Relaxed crystal structures

Hf2RuPdSn2 (P-4m2), relaxed in r2SCAN:
{"group": "P-4m2", "cell": {"a": 4.476, "c": 6.338}, "sites": [["Pd", "1a", 0, 0, 0], ["Ru", "1c", 0.5, 0.5, 0.5], ["Hf", "2g", 0, 0.5, 0.2571], ["Sn", "2g", 0, 0.5, 0.7449]]}

Hf8Pd7BeSn8 (F-43m), relaxed in r2SCAN:
{"group": "F-43m", "cell": {"a": 12.602}, "sites": [["Be", "4a", 0, 0, 0], ["Pd", "4b", 0.5, 0.5, 0.5], ["Pd", "24g", -0.0014, 0.25, 0.25], ["Hf", "16e", 0.1255, 0.1255, 0.1255], ["Hf", "16e", 0.6248, 0.6248, 0.6248], ["Sn", "16e", 0.8789, 0.8789, 0.8789], ["Sn", "16e", 0.375, 0.375, 0.375]]}

Li4Hf16Pd17Sn17 (I-4), relaxed in r2SCAN:
{"group": "I-4", "cell": {"a": 18.524, "c": 6.344}, "sites": [["Li", "8g", 0.0776, 0.9805, 0.8429], ["Hf", "8g", 0.2367, 0.9409, 0.0026], ["Hf", "8g", 0.4708, 0.8829, 0.0004], ["Hf", "8g", 0.2955, 0.1768, 0.0002], ["Hf", "8g", 0.4112, 0.6481, 0.0001], ["Sn", "2b", 0, 0, 0.5], ["Sn", "8g", 0.2362, 0.9412, 0.5021], ["Sn", "8g", 0.4707, 0.8828, 0.5], ["Sn", "8g", 0.2943, 0.1763, 0.4991], ["Sn", "8g", 0.4088, 0.6522, 0.5005], ["Pd", "2c", 0, 0.5, 0.25], ["Pd", "8g", 0.2335, 0.4414, 0.2484], ["Pd", "8g", 0.4697, 0.3789, 0.2462], ["Pd", "8g", 0.2928, 0.6769, 0.2492], ["Pd", "8g", 0.412, 0.1465, 0.2496]]}

Hf13Pd13Be4Sn12 (R3), relaxed in r2SCAN:
{"group": "R3", "cell": {"a": 16.152, "c": 10.974}, "sites": [["Be", "3a", 0, 0, 0.877], ["Be", "9b", 0.0588, 0.0823, 0.0298], ["Sn", "9b", 0.2287, 0.9251, -0.0056], ["Sn", "9b", 0.7721, 0.0757, -0.0108], ["Sn", "9b", 0.46, 0.8456, -0.0115], ["Sn", "9b", 0.5403, 0.1563, -0.0075], ["Pd", "3a", 0, 0, 0.2227], ["Pd", "9b", 0.2335, 0.9226, 0.2446], ["Pd", "9b", 0.7683, 0.0754, 0.2428], ["Pd", "9b", 0.4617, 0.8473, 0.237], ["Pd", "9b", 0.5485, 0.168, 0.2472], ["Hf", "3a", 0, 0, 0.4872], ["Hf", "9b", 0.2318, 0.9212, 0.4927], ["Hf", "9b", 0.7696, 0.0768, 0.4917], ["Hf", "9b", 0.466, 0.8529, 0.4837], ["Hf", "9b", 0.5332, 0.1467, 0.4983]]}

Hf17Pd17Sn16H4 (I-4), relaxed in r2SCAN:
{"group": "I-4", "cell": {"a": 18.427, "c": 6.326}, "sites": [["H", "8g", 0.0397, 0.9551, 0.1247], ["Sn", "8g", 0.2351, 0.9409, 0.003], ["Sn", "8g", 0.4704, 0.8824, -0.0005], ["Sn", "8g", 0.2937, 0.1765, -0.0028], ["Sn", "8g", 0.4109, 0.648, 0.0053], ["Hf", "2b", 0, 0, 0.5], ["Hf", "8g", 0.236, 0.941, 0.5042], ["Hf", "8g", 0.4706, 0.8821, 0.5], ["Hf", "8g", 0.2941, 0.1763, 0.4976], ["Hf", "8g", 0.4138, 0.6449, 0.5027], ["Pd", "2c", 0, 0.5, 0.25], ["Pd", "8g", 0.2358, 0.4413, 0.2507], ["Pd", "8g", 0.4702, 0.3817, 0.2432], ["Pd", "8g", 0.2942, 0.6764, 0.2546], ["Pd", "8g", 0.4117, 0.1469, 0.2486]]}
